Relaxed structures: Pnma GdGaO3(001) on P-3m1 CaMg2Bi2(10-11)

2 cells of GdGaO3(001) on 2 of CaMg2Bi2(10-11), with [1-10] along [2-1-1-3]; the film is strained by +2.6% and −4.4% in the plane and +1.0% along its normal. The learned potential PET-MAD placed the film on the substrate, for up to three pairs of terminations. DFT then relaxed up to 6 Å on each side of the interface, with the rest of the substrate held and the rest of the film rigid, and the same atoms of each slab alone.

The strained slab of Pnma GdGaO3(001) alone (28 Ga, 28 Gd and 84 O atoms), relaxed in r2SCAN+rVV10:
140
Lattice="2.367 8.6799 0 -9.4682 0 0 0 0 32" pbc="T T F"
O -3.206 0.916 7.054
O -0.087 3.158 7.12
O -6.75 5.256 7.055
O -3.646 7.498 7.117
O -0.289 0.283 7.354
O -3.829 4.617 7.356
Gd -2.346 2.92 7.603
Gd -5.905 7.266 7.591
Ga -5.62 4.1 7.949
Ga 0.292 8.438 7.947
Gd -5.279 0.748 8.012
Ga -8.658 1.794 8.004
O -6.74 2.501 8.039
Gd 0.64 5.088 8.013
Ga -2.746 6.136 8
O -0.828 6.838 8.037
O -7.571 0.146 9.08
O -4.011 2.587 9.119
O -1.647 4.484 9.087
O -7.562 6.927 9.116
O -2.25 0.289 9.72
O 0.214 2.149 9.726
O -5.797 4.63 9.722
O -3.337 6.489 9.725
O -4.951 0.255 10.124
O 0.97 4.595 10.125
Gd -0.115 0.091 10.608
Gd -3.662 4.431 10.608
Ga -3.544 1.48 10.66
Ga -0.65 3.646 10.661
Ga -7.093 5.821 10.659
Ga -4.202 7.986 10.66
Gd -7.072 2.822 10.76
Gd -1.156 7.161 10.758
O -2.211 2.708 11.231
O -5.763 7.051 11.229
O -4.962 2.543 11.747
O 0.956 6.883 11.746
O -7.284 0.808 11.768
O -1.366 5.149 11.769
O -3.187 0.371 12.288
O 0.414 2.994 12.271
O -6.737 4.712 12.289
O -3.137 7.333 12.27
O -0.445 0.537 12.803
O -3.995 4.877 12.803
Gd -5.289 0.682 13.271
Gd 0.628 5.022 13.271
Ga -8.322 1.474 13.351
Gd -1.884 2.264 13.431
Ga -5.363 3.643 13.352
Ga -2.404 5.814 13.351
Gd -5.434 6.604 13.431
Ga 0.555 7.983 13.352
O -6.728 2.407 13.899
O -0.811 6.747 13.899
O -3.981 2.527 14.392
O -1.674 4.288 14.419
O -7.532 6.867 14.392
O -5.225 8.628 14.419
O -2.205 0.357 14.98
O 0.103 2.118 14.953
O -5.756 4.697 14.98
O -3.448 6.458 14.953
O -4.953 0.238 15.472
O 0.964 4.578 15.472
Gd -0.108 0.095 15.942
Gd -3.658 4.434 15.942
Ga -3.587 1.472 16.02
Ga -0.629 3.643 16.019
Ga -7.138 5.812 16.02
Ga -4.179 7.983 16.019
Gd -7.065 2.851 16.1
Gd -1.147 7.191 16.1
O -2.22 2.707 16.569
O -5.77 7.047 16.569
O -7.278 0.829 17.089
O -4.968 2.588 17.061
O -1.361 5.169 17.089
O 0.95 6.928 17.061
O -3.193 0.419 17.648
O 0.415 2.999 17.621
O -6.744 4.759 17.648
O -3.136 7.339 17.621
O -0.445 0.537 18.141
O -3.995 4.877 18.141
Gd -5.289 0.682 18.609
Gd 0.628 5.022 18.609
Ga -8.322 1.474 18.689
Ga -5.363 3.643 18.69
Ga -2.404 5.814 18.689
Ga 0.555 7.983 18.69
Gd -1.884 2.264 18.769
Gd -5.434 6.604 18.769
O -6.728 2.407 19.238
O -0.811 6.747 19.238
O -3.981 2.527 19.73
O -7.532 6.867 19.73
O -1.674 4.288 19.758
O -5.225 8.628 19.758
O -2.179 0.4 20.294
O 0.089 2.099 20.277
O -5.73 4.74 20.294
O -3.461 6.439 20.277
O -4.941 0.203 20.77
O 0.977 4.543 20.77
Gd -0.105 0.097 21.253
Ga -3.599 1.451 21.349
Ga -0.617 3.615 21.344
Gd -3.656 4.437 21.253
Ga -7.149 5.791 21.349
Ga -4.168 7.955 21.344
Gd -7.066 2.868 21.464
Gd -1.148 7.208 21.464
O -2.254 2.731 21.908
O -5.804 7.071 21.908
O -7.31 0.817 22.296
O -4.94 2.612 22.279
O -1.392 5.157 22.296
O 0.978 6.952 22.279
O -3.189 0.362 22.927
O 0.422 2.882 22.95
O -6.74 4.702 22.927
O -3.129 7.223 22.95
O -0.532 0.587 23.851
O -4.083 4.927 23.851
Gd -5.291 0.549 24.015
Ga -8.16 1.312 23.959
Gd -2.036 2.291 24.043
Ga -5.213 3.407 24.002
Gd 0.627 4.889 24.015
Ga -2.242 5.652 23.959
Gd -5.587 6.631 24.043
Ga 0.705 7.747 24.002
O -6.751 2.473 24.511
O -0.834 6.813 24.511
O -1.377 4.191 24.826
O -4.927 8.531 24.826
O -4.045 2.187 24.877
O -7.596 6.526 24.877
